Relaxed crystal structures

Li2ZnGeO4 (Pc), relaxed in r2SCAN+rVV10:
{"group": "Pc", "cell": {"a": 5.016, "b": 5.412, "c": 8.047, "beta": 128.37}, "sites": [["Li", "2a", 0, 0.1654, 0], ["Li", "2a", 0.2503, 0.3286, 0.7513], ["Zn", "2a", 0.7455, 0.3349, 0.2475], ["Ge", "2a", 0.4938, 0.1674, 0.5], ["O", "2a", 0.142, 0.1739, 0.5001], ["O", "2a", 0.3752, 0.3232, 0.2699], ["O", "2a", 0.6082, 0.1402, -0.0005], ["O", "2a", 0.8393, 0.3204, 0.7299]]}

Na2MgSiO4 (Pc), relaxed in r2SCAN+rVV10:
{"group": "Pc", "cell": {"a": 5.216, "b": 5.462, "c": 8.696, "beta": 126.71}, "sites": [["Na", "2a", 0, 0.172, 0], ["Na", "2a", 0.2511, 0.3158, 0.7552], ["Mg", "2a", 0.7347, 0.315, 0.2493], ["Si", "2a", 0.4824, 0.1858, 0.5019], ["O", "2a", 0.1442, 0.2116, 0.4737], ["O", "2a", 0.4301, 0.2898, 0.3085], ["O", "2a", 0.5867, 0.1036, 0.0311], ["O", "2a", 0.7556, 0.3426, 0.6934]]}

Li2MgSiO4 (Pc), relaxed in r2SCAN+rVV10:
{"group": "Pc", "cell": {"a": 4.891, "b": 5.327, "c": 7.906, "beta": 128.01}, "sites": [["Li", "2a", 0, 0.1566, 0], ["Li", "2a", 0.2512, 0.3204, 0.7522], ["Mg", "2a", 0.7465, 0.3318, 0.2469], ["Si", "2a", 0.4918, 0.1709, 0.5007], ["O", "2a", 0.1562, 0.1793, 0.4991], ["O", "2a", 0.384, 0.3166, 0.2839], ["O", "2a", 0.5988, 0.1206, 1.0029], ["O", "2a", 0.8152, 0.3169, 0.7164]]}
